Relaxed structures: Al0.0625Ga0.9375As/AlAs on AlAs(001)

Each layer is strained to the substrate's lattice, and an alloy is one quasirandom cell.

Bulk Al0.0625Ga0.9375As, strained in its (001) plane (Al0.0625Ga0.9375As), relaxed in r2SCAN+rVV10:
{"group": "P-4m2", "cell": {"a": 8.012, "c": 11.274}, "sites": [["Al", "1a", 0, 0, 0], ["As", "4j", 0, 0.2498, 0.875], ["As", "4j", 0, 0.25, 0.375], ["As", "4k", 0.25, 0.5, 0.125], ["As", "4k", 0.2501, 0.5, 0.6249], ["Ga", "1b", 0.5, 0.5, 0], ["Ga", "1c", 0.5, 0.5, 0.5], ["Ga", "1d", 0, 0, 0.5], ["Ga", "2g", 0, 0.5, 0.5], ["Ga", "2g", 0, 0.5, 0.9998], ["Ga", "8l", 0.25, 0.2502, 0.7499]]}

A superlattice of the two layers (26 Al, 48 As and 22 Ga atoms), relaxed in r2SCAN:
96
Lattice="8.0115 0 0 0 8.0115 0 0 0 33.9056" pbc="T T T"
Al 0 0 0.698
Ga 4.006 0 0.702
Ga 0 4.006 0.698
Ga 4.006 4.006 0.699
As 2.001 0 2.11
As 6.011 0 2.11
As 2.003 4.006 2.111
As 6.008 4.006 2.111
Ga 2.004 2.002 3.522
Ga 6.007 2.002 3.522
Ga 2.004 6.009 3.522
Ga 6.007 6.009 3.522
As 0 2.003 4.932
As 4.006 2.004 4.933
As 0 6.009 4.932
As 4.006 6.008 4.933
Ga 0 0 6.342
Ga 4.006 0 6.342
Ga 0 4.006 6.342
Ga 4.006 4.006 6.342
As 2.003 0 7.752
As 6.009 0 7.752
As 2.004 4.006 7.751
As 6.008 4.006 7.751
Ga 2.003 2.004 9.161
Ga 6.009 2.004 9.161
Ga 2.003 6.007 9.161
Ga 6.009 6.007 9.161
As 0 2.001 10.571
As 4.006 2.002 10.571
As 0 6.01 10.571
As 4.006 6.009 10.571
Al 0 0 11.98
Ga 4.006 0 11.984
Ga 0 4.006 11.977
Ga 4.006 4.006 11.98
As 2.001 0 13.389
As 6.011 0 13.388
As 2.003 4.006 13.389
As 6.009 4.006 13.389
Ga 2.004 2.003 14.8
Ga 6.007 2.003 14.8
Ga 2.004 6.009 14.8
Ga 6.007 6.009 14.8
As 0 2.003 16.215
As 4.006 2.004 16.217
As 0 6.009 16.215
As 4.006 6.008 16.217
Al 0 0 17.625
Al 4.006 0 17.625
Al 0 4.006 17.625
Al 4.006 4.006 17.626
As 2.003 0 19.039
As 6.009 0 19.039
As 2.003 4.006 19.039
As 6.009 4.006 19.039
Al 2.003 2.003 20.454
Al 6.009 2.003 20.454
Al 2.003 6.009 20.454
Al 6.009 6.009 20.454
As 0 2.003 21.869
As 4.006 2.003 21.869
As 0 6.009 21.869
As 4.006 6.009 21.869
Al 0 0 23.284
Al 4.006 0 23.284
Al 0 4.006 23.284
Al 4.006 4.006 23.284
As 2.003 0 24.7
As 6.009 0 24.7
As 2.003 4.006 24.7
As 6.009 4.006 24.7
Al 2.003 2.003 26.115
Al 6.009 2.003 26.115
Al 2.003 6.009 26.115
Al 6.009 6.009 26.115
As 0 2.003 27.53
As 4.006 2.003 27.53
As 0 6.009 27.53
As 4.006 6.009 27.53
Al 0 0 28.946
Al 4.006 0 28.946
Al 0 4.006 28.946
Al 4.006 4.006 28.945
As 2.003 0 30.362
As 6.009 0 30.362
As 2.004 4.006 30.36
As 6.008 4.006 30.36
Al 2.002 2.004 31.776
Al 6.009 2.004 31.776
Al 2.002 6.007 31.776
Al 6.009 6.007 31.776
As 0 2.001 33.188
As 4.006 2.003 33.187
As 0 6.011 33.188
As 4.006 6.009 33.187
